Relaxed surfaces of RaSn2O5 (P-1)

Miller indices refer to the conventional cell with roughly a = 5.4 Å, b = 8.5 Å, c = 7.6 Å, alpha = 57.2°, beta = 107.1°, gamma = 109.1°. A slab's termination, or an adsorbate's site, needn't be the most stable one. Unless it was free, the lattice is the bulk crystal's, which may come from another functional.

A (001) slab (20 O, 4 Ra and 8 Sn atoms), relaxed in r2SCAN:
32
Lattice="5.4248 0 0 -2.6348 8.0557 0 0 0 27.544" pbc="T T F"
Ra 0.089 0.011 8.182
O 3.298 0.003 9.454
O 1.051 1.851 9.527
O 3.618 3.249 9.609
O 0.945 4.905 9.631
O -1.695 6.289 9.651
Sn 0.02 3.241 10.569
Sn 2.742 1.591 10.701
Sn 2.744 4.85 10.686
Sn 0.056 6.515 10.716
O 4.485 1.881 11.729
O 1.793 3.226 11.712
O -0.867 4.847 11.728
O 2.149 0.035 11.903
O 1.725 6.143 11.89
Ra 5.307 0.048 13.422
Ra 0.659 4.393 14.122
O 3.817 4.406 15.641
O 1.607 6.354 15.654
O 4.174 1.215 15.832
O 1.481 2.56 15.815
O -1.226 7.65 15.816
Sn 3.224 2.85 16.843
Sn 3.275 5.981 16.828
Sn 0.587 7.647 16.858
Sn 0.521 1.2 16.975
O 2.348 1.192 17.935
O -0.399 6.207 17.893
O 2.386 7.592 17.913
O -0.51 2.59 18.017
O 2.668 4.438 18.09
Ra 0.453 4.43 19.362

A (010) slab (20 O, 4 Ra and 8 Sn atoms), relaxed in r2SCAN:
32
Lattice="5.4248 0 0 -2.2485 7.1681 0 0 0 28.5975" pbc="T T F"
O 3.692 1.84 8.179
O -0.712 4.906 8.374
Ra 0.666 0.62 8.523
Sn 3.266 3.558 8.947
O 1.37 3.037 9.48
O 2.323 5.537 9.584
Sn 0.467 4.774 10.024
O 4.146 3.772 10.795
O -0.493 6.461 10.93
Sn 3.165 5.505 11.564
O 1.335 4.636 12.016
O 2.182 7.167 12.118
Ra -0.093 2.334 12.905
Sn 0.463 6.418 12.933
O -1.191 5.217 13.25
O 2.124 1.052 13.703
O 1.052 6.116 14.895
O 4.367 1.951 15.347
Sn 2.713 0.75 15.665
Ra 3.269 4.834 15.692
O 0.994 0.002 16.48
O 1.841 2.532 16.582
Sn 0.012 1.663 17.034
O 3.669 0.707 17.667
O -0.97 3.396 17.803
Sn 2.709 2.394 18.574
O 0.853 1.632 19.014
O 1.807 4.131 19.117
Sn -0.09 3.61 19.651
Ra 2.51 6.548 20.074
O 3.888 2.262 20.223
O -0.516 5.329 20.419

A (001) slab (30 O, 6 Ra and 12 Sn atoms), relaxed in r2SCAN with the first 18 atoms held:
48
Lattice="5.4248 0 0 -2.6348 8.0557 0 0 0 33.7339" pbc="T T F"
Ra 5.306 0.043 13.394
Ra 0.661 4.398 14.15
O 1.641 6.375 15.634
O 3.852 4.427 15.666
O 4.162 1.248 15.829
O 1.485 2.592 15.848
O -1.258 7.693 15.806
Sn 0.571 7.651 16.775
Sn 3.228 2.892 16.866
Sn 3.28 5.99 16.868
Sn 0.512 1.231 16.959
O 2.341 1.189 17.928
O -0.402 6.29 17.886
O 2.346 7.634 17.905
O -0.558 2.507 18.1
O 2.656 4.455 18.068
Ra 0.422 4.484 19.584
Ra 3.837 0.784 20.34
Ra 0.085 0.008 8.18
O 3.296 0 9.453
O 1.046 1.849 9.525
O 3.615 3.247 9.606
O 0.942 4.901 9.628
O -1.7 6.285 9.649
Sn 0.016 3.241 10.568
Sn 2.737 1.589 10.698
Sn 2.739 4.845 10.685
Sn 0.052 6.51 10.713
O 4.479 1.88 11.724
O 1.788 3.222 11.711
O -0.872 4.844 11.728
O 2.15 0.032 11.901
O 1.717 6.136 11.889
O 1.568 0.794 21.833
O -0.634 2.746 21.845
O 1.955 4.038 22.006
O -0.706 5.66 22.023
O 2.029 7.002 22.01
Sn 1.031 2.372 23.021
Sn 3.768 4.037 23.049
Sn -1.654 7.293 23.036
Sn 1.067 5.641 23.165
O 2.783 2.597 24.085
O 0.141 3.981 24.106
O 2.892 5.635 24.128
O 0.037 7.033 24.209
O 0.422 0.826 24.28
Ra 3.633 0.819 25.554
